Relaxed structures from a DFT study of interstitial O near the interface of amorphous Al2O3 on amorphous InGa3Zn2O8

They can include metastable forms and reference structures, such as a clean host or a free molecule. Learned potentials proposed many of the starting structures, and made any amorphous part.

A periodic cell (Al52Ga30In10O159Zn20), relaxed in r2SCAN:
271
Lattice="11 0 0 0 11 0 0 0 25.3497" pbc="T T T"
Ga 8.359 3.915 0.234
O 7.858 9.383 0.223
O 0.279 9.917 0.264
In 2.509 3.91 0.425
Zn 7.546 0.335 0.708
Zn 3.607 0.687 0.673
O 5.611 7.199 0.742
Ga 9.583 9.106 0.909
Ga 5.537 5.237 0.968
Ga 3.433 7.348 1.004
O 5.778 3.187 1.204
O 3.679 5.475 1.15
O 8.945 5.472 1.166
In 10.972 6.202 1.225
O 1.508 7.741 1.199
O 8.979 2.828 1.609
O 0.349 1.008 1.737
O 2.975 2.29 1.666
Zn 10.921 2.889 1.661
O 3.32 10.095 1.706
Zn 1.46 9.765 1.861
O 8.984 10.566 2.128
O 6.261 0.34 2.179
O 0.79 4.477 2.295
O 9.862 7.812 2.301
Ga 6.025 2.088 2.617
O 6.005 5.499 2.805
Zn 8.307 6.368 2.799
O 3.928 7.807 2.785
Ga 10.28 0.418 3.144
O 7.275 7.969 3.129
Zn 8.715 3.622 3.313
Ga 5.624 7.279 3.341
Ga 2.817 2.003 3.448
Ga 3.857 9.84 3.438
In 7.292 9.995 3.453
O 0.414 9.896 3.556
O 7.264 2.433 3.935
O 4.633 2.535 3.857
Zn 4.775 4.571 3.923
O 0.925 6.721 3.904
Ga 10.752 8.145 3.879
Ga 1.266 4.788 4.048
O 2.888 0.332 4.117
O 9.973 1.884 4.28
O 8.721 5.197 4.344
Zn 2.789 7.122 4.322
O 5.427 9.709 4.378
O 1.743 2.937 4.566
O 3.087 5.201 4.657
O 8.649 10.67 4.92
O 2.959 8.896 5.035
Zn 1.621 10.34 5.126
Ga 8.262 1.488 5.216
O 5.167 7.171 5.173
Ga 5.441 2.414 5.569
O 5.873 4.221 5.634
O 10.166 8.176 5.577
O 0.488 4.705 5.783
Zn 10.609 2.955 5.911
Ga 4.635 8.816 5.968
O 6.591 1.085 6.08
In 7.79 4.979 6.236
Zn 4.799 5.828 6.449
Zn 10.857 6.432 6.369
O 8.684 2.805 6.511
In 2.407 3.862 6.52
O 3.987 2.395 6.728
In 9.096 9.556 6.692
O 0.63 10.335 6.723
O 4.538 10.399 7.001
O 9.097 6.478 7.207
O 7.078 9.113 7.201
O 0.904 2.502 7.448
Ga 6.319 10.778 7.404
O 1.329 7.078 7.47
Zn 1.527 0.666 7.726
O 3.591 5.078 7.742
O 6.341 5.881 7.683
O 9.291 5.081 7.779
O 4.262 7.981 7.77
Ga 0.867 8.778 7.782
O 8.772 0.236 8.052
Ga 4.406 1.872 8.437
In 8.005 2.211 8.525
O 10.129 8.956 8.526
O 6.094 1.147 8.696
Zn 2.87 6.702 8.695
Ga 3.876 9.719 8.672
In 6.211 7.752 8.77
O 3.118 0.675 8.872
Ga 5.445 4.763 9.011
O 2.077 9.383 8.983
Ga 0.34 2.719 9.237
O 7.068 3.906 9.319
O 9.621 3.131 9.62
O 4.434 3.251 9.64
Zn 8.674 5.052 9.633
O 5.514 9.658 9.617
O 0.241 0.824 9.668
Ga 9.581 10.862 9.734
O 1.59 3.929 9.841
Ga 9.532 7.87 9.904
O 4.88 6.267 9.954
O 7.821 7.206 9.97
Zn 1.889 10.974 10.337
O 10.154 6.24 10.391
Zn 6.299 0.204 10.572
O 8.202 0.929 10.563
O 2.253 6.874 10.702
Ga 3.054 3.305 10.835
O 9.763 9.435 11.002
In 0.796 5.374 11.226
O 3.011 9.802 11.343
O 2.419 1.704 11.493
In 9.149 2.525 11.699
Ga 4.309 6.396 11.72
Zn 7.748 6.345 11.816
Ga 2.187 8.314 11.931
O 5.301 1.038 12.035
O 3.5 4.647 12.039
O 10.985 3.509 12.079
O 8.225 4.486 12.109
O 5.98 6.963 12.382
Zn 3.662 0.184 12.524
O 10.28 1.015 12.828
Ga 1.051 1.524 12.779
Ga 9.818 9.098 12.852
O 3.45 7.478 13.029
O 8.442 7.849 12.996
O 0.605 8.319 12.991
O 0.688 5.63 13.319
Ga 6.171 1.873 13.385
O 1.956 0.04 13.499
Ga 6.671 8.274 13.528
O 8.021 2.113 13.598
O 5.993 3.69 13.64
Al 0.149 4.046 13.841
Al 7.832 4.101 13.802
Zn 4.116 4.152 13.763
O 6.536 10.069 13.769
O 1.366 2.767 14.042
Al 0.721 7.064 14.283
O 9.703 10.008 14.45
Ga 9.451 0.924 14.592
O 9.529 4.019 14.585
O 7.497 5.616 14.769
Al 3.742 7.514 14.849
O 4.204 5.713 15.021
O 5.516 1.383 15.106
O 5.772 7.627 15.098
O 3.396 9.319 15.109
Al 2.029 10.479 15.139
O 2.093 6.829 15.311
O 10.344 7.284 15.325
Al 6.472 10.865 15.311
O 3.31 3.441 15.509
Al 5.883 5.8 15.616
Al 8.779 6.503 15.711
Al 1.508 2.511 15.816
O 8.069 0.388 15.905
O 10.56 1.904 15.885
O 0.836 4.293 15.872
Al 2.541 5.139 15.858
O 2.334 0.955 16.049
Al 9.977 8.994 15.956
O 0.707 9.664 16.04
O 8.293 8.221 16.1
Al 4.814 2.712 16.164
Al 9.855 3.578 16.373
O 5.854 4.135 16.468
O 5.77 9.82 16.52
Al 6.623 8.228 16.736
Al 4.105 9.375 16.75
O 9.037 5.197 16.919
O 8.155 2.884 16.955
O 4.101 7.658 17.016
O 6.73 6.382 17.171
Al 7.371 4.434 17.357
Al 8.042 1.224 17.474
O 2.65 5.305 17.605
O 4.39 1.961 17.663
O 2.958 10.21 17.669
O 1.629 2.581 17.766
Al 1.206 9.638 17.772
Al 2.764 1.041 17.916
Al 2.932 6.981 18.144
O 10.267 9.134 18.103
O 10.405 3.488 18.191
O 1.477 7.971 18.233
O 6.616 0.632 18.33
Al 1.273 4.348 18.341
O 9.444 0.832 18.48
Al 0.007 1.82 18.527
O 6.925 8.553 18.464
O 0.98 0.231 18.578
O 0.207 5.748 18.588
Al 9.547 5.076 18.947
Al 7.331 6.85 18.926
Al 10.833 7.454 18.952
O 7.594 4.796 19.079
O 9.077 6.883 19.078
Al 5.22 1.577 19.213
Al 9.541 10.264 19.343
Al 6.463 10.08 19.381
O 3.479 0.961 19.674
O 4.81 9.37 19.652
O 3.541 6.812 19.773
O 6.049 2.929 20.13
O 1.969 4.257 20.066
O 6.044 6.457 20.088
O 0.557 1.917 20.243
O 8.047 10.093 20.226
Al 1.076 0.171 20.472
Al 6.23 4.718 20.525
O 5.799 0.48 20.624
Al 4.991 7.846 20.636
O 2.191 9.759 20.59
O 9.864 4.718 20.671
O 0.267 7.517 20.674
Al 3.868 10.492 20.675
Al 3.023 5.508 20.819
O 10.528 10.343 20.77
Al 1.391 3.045 21.245
O 4.453 4.618 21.389
Al 6.654 1.834 21.483
Al 0.123 5.845 21.529
Al 1.814 8.165 21.53
O 6.335 8.595 21.618
O 1.88 6.262 21.924
O 3.676 8.205 21.886
Al 7.694 9.582 21.891
O 8.335 2.359 21.973
O 7.267 4.895 22.033
Al 8.953 4.226 22.144
O 1.097 0.423 22.271
O 2.77 2.464 22.254
O 0.489 3.994 22.389
O 4.002 10.941 22.485
Al 10.714 10.193 22.588
Al 4.211 3.411 22.666
O 9.185 9.071 22.718
O 5.705 2.478 22.845
O 9.862 6.048 22.766
O 7.19 0.111 22.851
Al 2.57 0.838 23.044
O 0.907 8.846 23.034
O 5.075 6.395 23.446
Al 8.523 1.371 23.462
Al 6.651 5.777 23.451
Al 9.319 7.487 23.546
Al 4.286 7.917 23.487
Al 5.462 10.809 23.527
O 10.028 0.493 23.871
O 9.316 3.789 23.946
O 7.653 7.122 24.049
Al 0.082 3.994 24.064
O 5.453 9.15 24.152
O 4.099 3.5 24.427
O 2.956 8.024 24.64
O 2.156 0.569 24.7
Al 5.758 2.611 24.768
O 6.691 4.59 24.836
Al 1.132 8.403 24.779
O 5.178 0.877 24.898
O 7.583 1.929 24.868
O 0.97 5.191 24.987
O 10.342 7.719 24.981
O 0.562 2.619 25.067
Al 6.647 8.203 25.076
Al 0.442 0.775 25.216

A periodic cell (Al52Ga30In10O159Zn20, charge +1, net moment 1 μB), relaxed in r2SCAN:
271
Lattice="11 0 0 0 11 0 0 0 25.3497" pbc="T T T"
Ga 8.357 3.885 0.221
O 7.867 9.372 0.199
O 0.31 9.887 0.263
In 2.499 3.87 0.426
O 5.552 7.16 0.629
Zn 7.576 0.329 0.688
Zn 3.612 0.667 0.698
Ga 9.596 9.075 0.89
Ga 5.522 5.205 0.956
Ga 3.443 7.31 1.011
O 8.94 5.47 1.095
O 5.804 3.194 1.207
O 3.665 5.434 1.167
In 10.98 6.173 1.237
O 1.52 7.696 1.182
O 8.96 2.852 1.649
O 0.391 0.98 1.714
O 3.011 2.284 1.689
Zn 10.906 2.849 1.712
O 3.333 10.075 1.731
Zn 1.487 9.645 1.876
O 9.011 10.528 2.089
O 6.315 0.383 2.171
O 0.755 4.458 2.341
O 9.857 7.784 2.3
Ga 6.055 2.114 2.638
Zn 8.281 6.412 2.684
O 5.995 5.511 2.775
O 3.929 7.781 2.799
O 7.211 7.989 2.954
Ga 10.357 0.301 3.083
Zn 8.65 3.732 3.303
Ga 5.614 7.271 3.374
In 7.297 9.977 3.394
Ga 2.87 2.004 3.476
Ga 3.865 9.856 3.47
O 0.424 9.781 3.572
O 4.675 2.55 3.883
Zn 4.733 4.589 3.88
O 0.951 6.748 3.857
Ga 10.676 8.063 3.946
O 7.292 2.478 3.985
O 2.85 0.33 4.124
Ga 1.271 4.867 4.071
O 10.049 1.734 4.191
O 8.682 5.325 4.289
Zn 2.769 7.186 4.362
O 5.458 9.758 4.36
O 1.777 2.963 4.571
O 3.096 5.261 4.692
O 8.642 10.557 4.896
Ga 8.322 1.38 5.121
O 3.044 8.926 5.08
Zn 1.624 10.296 5.139
O 5.316 7.235 5.223
Ga 5.603 2.542 5.588
Zn 10.969 2.771 5.614
O 5.84 4.388 5.555
O 9.991 7.969 5.613
O 0.511 4.701 5.802
Ga 4.777 8.906 6.008
O 6.682 1.138 6.093
In 7.677 5.319 6.156
O 9.128 2.533 6.364
Zn 4.708 5.917 6.439
In 2.446 3.908 6.558
Zn 10.707 6.292 6.597
O 4.097 2.523 6.711
In 9.004 9.469 6.689
O 0.505 10.29 6.652
O 8.092 3.332 7.002
O 4.612 10.501 7.019
O 6.951 9.095 7.134
O 0.995 2.467 7.407
O 9.064 6.014 7.507
O 1.274 7.066 7.464
Ga 6.424 10.868 7.462
Zn 1.44 0.576 7.732
O 6.227 5.978 7.718
O 3.57 5.162 7.781
O 4.198 8.065 7.775
Ga 0.794 8.76 7.755
O 8.512 0.173 8.118
Ga 4.353 1.925 8.413
O 10.058 8.936 8.497
Ga 3.838 9.82 8.629
Zn 2.809 6.773 8.742
O 6.014 1.2 8.774
In 7.829 2.288 8.819
In 6.109 7.834 8.827
O 3.071 0.735 8.853
O 2.002 9.517 8.867
Ga 5.346 4.86 9.042
Ga 0.294 2.74 9.137
Zn 8.699 5.179 9.203
O 7.026 4.145 9.464
O 0.143 0.851 9.593
O 4.386 3.306 9.633
O 9.605 3.261 9.561
O 5.435 9.711 9.656
Ga 9.486 10.898 9.738
O 1.519 3.957 9.811
Ga 9.458 7.927 9.928
O 4.747 6.362 9.992
O 7.721 7.393 10.021
Zn 1.819 0.031 10.318
O 9.988 6.24 10.368
Zn 6.206 0.206 10.626
O 8.16 1.02 10.62
O 1.988 6.945 10.614
Ga 2.986 3.352 10.815
O 9.753 9.492 11
In 0.662 5.396 11.194
O 2.919 9.821 11.301
O 2.372 1.73 11.465
In 9.162 2.605 11.729
Zn 7.838 6.293 11.73
Ga 4.417 6.36 11.805
Ga 2.15 8.297 11.88
O 3.503 4.66 12.04
O 5.262 1.043 12.088
O 10.998 3.531 12.096
O 8.227 4.467 12.189
O 6.071 6.869 12.435
Zn 3.613 0.176 12.496
O 10.266 1.049 12.826
Ga 1.036 1.554 12.781
Ga 9.833 9.116 12.852
O 3.465 7.488 12.964
O 8.502 7.823 12.981
O 0.609 8.348 13.009
O 0.644 5.66 13.307
Ga 6.169 1.87 13.417
O 1.933 0.063 13.495
Ga 6.745 8.23 13.537
O 8.015 2.11 13.647
O 5.977 3.682 13.684
Zn 4.088 4.112 13.762
O 6.579 10.03 13.769
Al 0.158 4.073 13.865
Al 7.822 4.088 13.862
O 1.373 2.787 14.049
Al 0.711 7.081 14.285
O 9.712 10.021 14.453
Ga 9.446 0.934 14.594
O 9.54 4.019 14.614
O 7.502 5.602 14.818
Al 3.745 7.51 14.795
O 4.202 5.708 14.998
O 5.526 1.359 15.13
O 5.769 7.617 15.09
O 3.384 9.31 15.083
Al 2.014 10.477 15.122
O 2.105 6.829 15.282
Al 6.493 10.842 15.305
O 10.354 7.286 15.357
O 3.315 3.431 15.52
Al 5.874 5.793 15.622
Al 8.793 6.497 15.73
Al 1.519 2.505 15.821
O 8.082 0.37 15.92
O 10.569 1.899 15.899
O 0.851 4.299 15.886
Al 2.553 5.143 15.853
Al 9.972 8.999 15.956
O 0.71 9.66 16.045
O 2.338 0.939 16.052
O 8.285 8.216 16.095
Al 4.823 2.701 16.169
Al 9.858 3.569 16.387
O 5.846 4.133 16.487
O 5.77 9.813 16.517
Al 6.611 8.216 16.732
Al 4.102 9.369 16.712
O 9.045 5.194 16.948
O 8.156 2.883 16.961
O 4.117 7.661 17.027
O 6.721 6.38 17.187
Al 7.369 4.435 17.36
Al 8.052 1.22 17.473
O 2.659 5.308 17.603
O 4.393 1.955 17.67
O 2.983 10.196 17.68
O 1.637 2.57 17.768
Al 1.219 9.631 17.769
Al 2.775 1.03 17.915
Al 2.942 6.98 18.138
O 10.27 9.124 18.111
O 10.415 3.48 18.197
O 1.487 7.967 18.244
O 6.623 0.632 18.33
Al 1.276 4.341 18.324
O 9.445 0.821 18.495
Al 0.015 1.808 18.526
O 6.93 8.556 18.46
O 0.991 0.218 18.581
O 0.215 5.744 18.593
Al 9.552 5.07 18.942
Al 7.335 6.849 18.923
Al 10.836 7.45 18.947
O 7.591 4.793 19.086
O 9.081 6.88 19.088
Al 5.225 1.576 19.215
Al 9.545 10.249 19.348
Al 6.478 10.09 19.351
O 3.491 0.948 19.68
O 4.85 9.348 19.71
O 3.553 6.797 19.773
O 6.056 2.92 20.134
O 1.971 4.243 20.058
O 6.064 6.461 20.109
O 0.56 1.9 20.247
O 8.041 10.058 20.237
Al 1.081 0.157 20.473
Al 6.248 4.707 20.516
O 5.812 0.469 20.623
Al 4.959 7.796 20.639
O 2.206 9.747 20.593
O 9.874 4.707 20.666
O 0.267 7.504 20.678
Al 3.88 10.495 20.689
Al 3.026 5.483 20.806
O 10.531 10.328 20.777
Al 1.396 3.032 21.239
O 4.459 4.607 21.386
Al 6.666 1.824 21.482
Al 0.126 5.821 21.529
Al 1.814 8.159 21.53
O 6.335 8.591 21.647
O 1.885 6.256 21.905
O 3.676 8.194 21.893
Al 7.72 9.606 21.918
O 8.348 2.349 21.953
O 7.283 4.876 22.025
Al 8.965 4.202 22.13
O 1.109 0.405 22.274
O 2.777 2.454 22.25
O 0.503 3.985 22.39
O 4.015 10.936 22.491
Al 10.727 10.185 22.597
Al 4.22 3.395 22.661
O 9.196 9.058 22.726
O 5.71 2.453 22.846
O 9.866 6.02 22.773
O 7.206 0.12 22.857
Al 2.58 0.832 23.045
O 0.913 8.827 23.031
O 5.107 6.421 23.35
Al 6.674 5.76 23.437
Al 8.564 1.409 23.467
Al 9.332 7.467 23.545
Al 4.287 7.929 23.497
Al 5.475 10.835 23.533
O 10.045 0.487 23.877
O 9.326 3.725 23.929
O 7.657 7.117 24.031
Al 0.091 3.972 24.068
O 5.481 9.154 24.115
O 4.109 3.503 24.424
O 2.966 8.01 24.644
O 2.184 0.565 24.701
Al 5.763 2.61 24.772
O 6.684 4.576 24.81
Al 1.141 8.377 24.774
O 5.187 0.876 24.917
O 7.598 1.938 24.87
O 0.972 5.172 24.993
O 10.35 7.699 24.978
O 0.576 2.608 25.085
Al 6.655 8.197 25.062
Al 0.473 0.752 25.223

A periodic cell (Al52Ga30In10O159Zn20, charge -2), relaxed in r2SCAN:
271
Lattice="11 0 0 0 11 0 0 0 25.3497" pbc="T T T"
Ga 8.395 3.897 0.188
O 7.906 9.384 0.232
O 0.323 9.922 0.277
In 2.531 3.907 0.412
Zn 7.649 0.366 0.719
Zn 3.635 0.693 0.704
O 5.668 7.176 0.761
Ga 9.629 9.1 0.917
Ga 5.553 5.208 0.955
Ga 3.447 7.347 1.01
O 3.699 5.477 1.122
O 8.995 5.457 1.082
O 5.792 3.171 1.195
In 0.018 6.205 1.237
O 1.538 7.75 1.183
O 9.028 2.775 1.523
O 3 2.311 1.679
Zn 10.969 2.883 1.673
O 3.337 10.111 1.735
O 0.398 1.003 1.763
Zn 1.481 9.745 1.913
O 6.319 0.347 2.135
O 9.047 10.566 2.136
O 0.807 4.482 2.298
O 9.903 7.809 2.306
Ga 6.028 2.074 2.622
Zn 8.342 6.392 2.693
O 6 5.46 2.79
O 3.949 7.815 2.772
O 7.293 7.981 3.044
Ga 10.345 0.388 3.185
Zn 8.751 3.546 3.226
Ga 5.651 7.259 3.256
In 7.344 10.002 3.428
Ga 2.81 2.022 3.463
Ga 3.874 9.863 3.472
O 0.451 9.869 3.622
O 1.017 6.768 3.796
O 7.304 2.4 3.906
O 4.646 2.495 3.872
Zn 4.772 4.555 3.936
Ga 10.772 8.11 3.93
O 2.862 0.35 4.118
Ga 1.272 4.868 4.052
O 8.736 5.164 4.147
O 9.991 1.875 4.269
O 5.488 9.804 4.343
Zn 2.835 7.177 4.389
O 1.735 2.986 4.555
O 3.106 5.238 4.661
O 8.661 10.672 4.946
O 5.269 7.2 5.101
O 3.079 8.946 5.056
Ga 8.27 1.499 5.24
Zn 1.709 10.361 5.256
Ga 5.395 2.362 5.625
O 5.818 4.184 5.619
O 10.067 8.05 5.569
Zn 10.658 2.998 5.821
O 0.479 4.778 5.761
In 7.714 4.957 5.978
Ga 4.87 8.881 5.957
O 6.649 1.16 6.201
Zn 4.747 5.973 6.439
O 8.729 2.887 6.478
In 2.408 3.922 6.514
O 3.917 2.401 6.725
Zn 10.716 6.381 6.656
In 9.008 9.44 6.683
O 0.641 10.377 6.788
O 4.62 10.48 6.967
O 8.954 5.969 7.148
O 6.948 9.032 7.053
O 1.366 7.109 7.351
O 0.835 2.724 7.491
O 6.283 5.906 7.639
Ga 6.403 10.766 7.586
O 3.59 5.14 7.717
O 4.308 8.005 7.668
Ga 0.875 8.797 7.8
Zn 1.086 0.854 7.999
O 8.471 0.088 8.124
Ga 4.259 1.823 8.442
O 10.088 8.678 8.357
In 7.905 2.233 8.45
Ga 3.856 9.759 8.543
O 5.983 1.218 8.742
Zn 2.847 6.802 8.705
O 2.985 0.591 8.836
In 6.169 7.723 8.778
Ga 5.368 4.757 8.918
Zn 8.493 5.368 8.923
Ga 0.133 3.634 9.032
O 2.185 9.127 9.022
O 7.107 3.999 9.159
O 10.404 5.303 9.331
O 9.719 2.574 9.472
O 5.563 9.715 9.486
O 0.187 0.304 9.649
O 4.39 3.252 9.593
O 1.698 4.184 9.848
Ga 9.39 0.092 9.872
O 4.892 6.27 9.909
O 7.898 7.078 9.875
Ga 9.463 8.052 9.942
Zn 1.841 10.765 10.35
Zn 6.192 0.262 10.598
O 7.981 1.108 10.621
Ga 3.012 3.387 10.824
O 2.396 6.912 10.795
O 9.205 9.609 10.979
In 0.614 5.658 11.085
O 10.477 7.409 11.284
O 3.064 9.817 11.424
O 2.398 1.771 11.475
In 9.097 2.68 11.555
Ga 4.249 6.406 11.676
Zn 7.708 6.307 11.775
O 10.895 3.712 11.888
O 3.637 4.63 12.041
O 5.256 1.089 12.084
Ga 2.25 8.332 12.056
O 8.152 4.488 12.162
O 5.949 7.03 12.265
Zn 3.594 0.296 12.534
Ga 9.855 8.811 12.621
O 10.266 1.212 12.725
Ga 1.047 1.602 12.741
O 3.495 7.446 13.12
O 8.38 7.73 13.069
O 0.791 8.48 13.233
O 0.751 5.681 13.282
Ga 6.184 1.864 13.419
O 1.909 0.145 13.524
Ga 6.632 8.262 13.491
O 8.025 2.125 13.646
Al 0.061 4.122 13.595
O 5.994 3.665 13.747
Al 7.828 4.071 13.849
Zn 4.124 4.157 13.775
O 6.482 10.052 13.771
O 1.266 2.904 14.018
O 9.67 9.993 14.157
Al 0.794 7.059 14.31
Ga 9.438 0.92 14.449
O 9.58 4.1 14.571
O 7.48 5.566 14.826
Al 3.747 7.484 14.912
O 5.542 1.36 15.146
O 4.212 5.677 15.086
O 5.771 7.6 15.095
O 3.3 9.3 15.133
Al 1.922 10.456 15.122
O 10.331 7.269 15.235
Al 6.483 10.838 15.311
O 2.102 6.769 15.397
O 3.3 3.392 15.5
Al 9.902 9.011 15.62
Al 5.884 5.773 15.661
Al 8.793 6.479 15.68
O 10.547 1.898 15.812
Al 1.446 2.49 15.791
O 8.122 0.299 15.878
Al 2.579 5.089 15.911
O 2.262 0.927 16.048
O 8.304 8.225 16.063
O 0.55 9.699 16.06
Al 4.817 2.691 16.172
O 0.882 4.255 16.164
Al 9.904 3.577 16.353
O 5.843 4.114 16.544
O 5.74 9.81 16.515
Al 6.619 8.225 16.714
Al 4.06 9.393 16.74
O 8.176 2.855 16.893
O 9.055 5.189 16.92
O 4.115 7.672 17.012
O 6.743 6.391 17.185
Al 8.091 1.19 17.426
Al 7.406 4.394 17.351
O 4.367 1.913 17.655
O 2.737 5.285 17.653
O 2.897 10.183 17.682
O 1.614 2.516 17.824
Al 1.102 9.609 17.805
Al 2.724 1.007 17.924
Al 2.95 6.979 18.14
O 10.369 3.453 18.216
Al 1.26 4.335 18.224
O 1.487 7.938 18.214
O 6.644 0.63 18.303
O 6.953 8.566 18.441
O 10.339 9.114 18.359
O 9.445 0.821 18.509
O 0.965 0.213 18.64
Al 0.011 1.815 18.59
O 0.214 5.73 18.606
Al 7.351 6.86 18.906
Al 9.565 5.05 18.96
Al 10.844 7.442 18.994
O 7.611 4.752 19.077
O 9.083 6.846 19.115
Al 5.218 1.557 19.194
Al 6.488 10.089 19.355
Al 9.554 10.276 19.426
O 3.489 0.928 19.686
O 4.848 9.361 19.674
O 3.564 6.832 19.778
O 1.98 4.254 20.037
O 6.038 2.923 20.113
O 6.071 6.454 20.071
O 0.554 1.906 20.306
O 8.037 10.065 20.257
Al 1.078 0.159 20.519
Al 6.251 4.712 20.494
O 5.828 0.479 20.606
Al 5.014 7.831 20.645
O 2.188 9.736 20.616
O 9.885 4.691 20.694
O 0.29 7.482 20.716
Al 3.867 10.463 20.682
Al 3.036 5.496 20.779
O 10.504 10.404 20.87
Al 1.438 3.055 21.227
O 4.475 4.626 21.372
Al 6.654 1.836 21.456
Al 0.165 5.808 21.55
Al 1.836 8.139 21.548
O 6.349 8.536 21.676
O 8.337 2.335 21.949
O 1.931 6.246 21.93
O 3.703 8.208 21.899
Al 7.703 9.545 21.916
O 7.28 4.887 22.022
Al 8.95 4.191 22.127
O 2.811 2.455 22.244
O 1.142 0.399 22.322
O 0.567 4.006 22.394
O 4.037 10.926 22.488
Al 10.735 10.189 22.641
Al 4.237 3.423 22.651
O 9.201 9.051 22.748
O 5.725 2.48 22.83
O 9.906 6.022 22.799
O 7.207 0.082 22.866
Al 2.619 0.841 23.061
O 0.93 8.83 23.053
Al 8.536 1.354 23.444
Al 6.675 5.774 23.445
O 5.096 6.38 23.467
Al 4.329 7.914 23.491
Al 5.487 10.795 23.543
Al 9.356 7.466 23.563
O 10.041 0.49 23.899
O 9.349 3.735 23.901
Al 0.11 3.997 24.053
O 7.683 7.107 24.061
O 5.488 9.142 24.185
O 4.124 3.507 24.414
O 2.999 8.032 24.644
O 2.198 0.586 24.72
O 7.591 1.923 24.839
Al 5.775 2.603 24.756
O 6.716 4.569 24.817
Al 1.17 8.407 24.79
O 5.17 0.885 24.883
O 0.994 5.191 24.984
O 10.377 7.723 24.993
O 0.592 2.622 25.068
Al 6.693 8.198 25.098
Al 0.483 0.777 25.237
